Relaxed structures from a DFT study of the reaction HCOOH* → HCOO* + H* on Mo(110) precovered with 10.7 F per nm²

They can include metastable forms and reference structures, such as a clean host or a free molecule. Learned potentials proposed many of the starting structures, and made any amorphous part.

A slab (F12Mo64), relaxed in rev-vdW-DF2 with the first 32 atoms held:
76
Lattice="10.9074 0 0 -3.6358 10.2836 0 0 0 25" pbc="T T F"
Mo 0 0 6
Mo 2.727 0 6
Mo 5.454 0 6
Mo 8.181 0 6
Mo -0.909 2.571 6
Mo 1.818 2.571 6
Mo 4.545 2.571 6
Mo 7.272 2.571 6
Mo -1.818 5.142 6
Mo 0.909 5.142 6
Mo 3.636 5.142 6
Mo 6.363 5.142 6
Mo -2.727 7.713 6
Mo 0 7.713 6
Mo 2.727 7.713 6
Mo 5.454 7.713 6
Mo 0.909 1.285 8.226
Mo 3.636 1.285 8.226
Mo 6.363 1.285 8.226
Mo 9.089 1.285 8.226
Mo 0 3.856 8.226
Mo 2.727 3.856 8.226
Mo 5.454 3.856 8.226
Mo 8.181 3.856 8.226
Mo -0.909 6.427 8.226
Mo 1.818 6.427 8.226
Mo 4.545 6.427 8.226
Mo 7.272 6.427 8.226
Mo -1.818 8.998 8.226
Mo 0.909 8.998 8.226
Mo 3.636 8.998 8.226
Mo 6.363 8.998 8.226
Mo 4.531 2.554 10.445
Mo -1.8 5.137 10.419
Mo 3.627 5.141 10.42
Mo 2.737 7.71 10.421
Mo -3.625 10.263 10.428
Mo 1.821 10.264 10.408
Mo 10.002 2.542 10.464
Mo 1.815 2.574 10.524
Mo 7.285 2.562 10.491
Mo 0.917 5.129 10.515
Mo 6.373 5.127 10.478
Mo -2.711 7.689 10.484
Mo 0.005 7.716 10.476
Mo 5.462 7.707 10.502
Mo -0.918 10.279 10.5
Mo 4.553 10.267 10.481
Mo 3.835 1.274 12.609
Mo 6.322 1.296 12.624
Mo 8.258 3.829 12.619
Mo -0.032 3.945 12.631
Mo 5.395 3.967 12.599
Mo 1.949 6.399 12.591
Mo 4.544 6.463 12.605
Mo 1.011 8.913 12.625
Mo 3.521 9.046 12.646
Mo 6.43 8.989 12.625
Mo 9.289 1.129 12.67
Mo 0.844 1.233 12.7
Mo 7.512 6.283 12.671
Mo -0.929 6.411 12.708
Mo -1.776 9.096 12.685
Mo 2.935 3.854 12.789
F 1.074 2.861 14.045
F 6.608 2.983 14.02
F 4.83 8.128 14.035
F 7.594 0.42 14.078
F 5.817 5.608 14.075
F 7.498 7.952 14.134
F -0.499 8.128 14.101
F 9.2 2.712 14.159
F 1.619 0.16 14.302
F 3.537 2.431 14.317
F -0.215 5.289 14.286
F 2.49 5.258 14.312
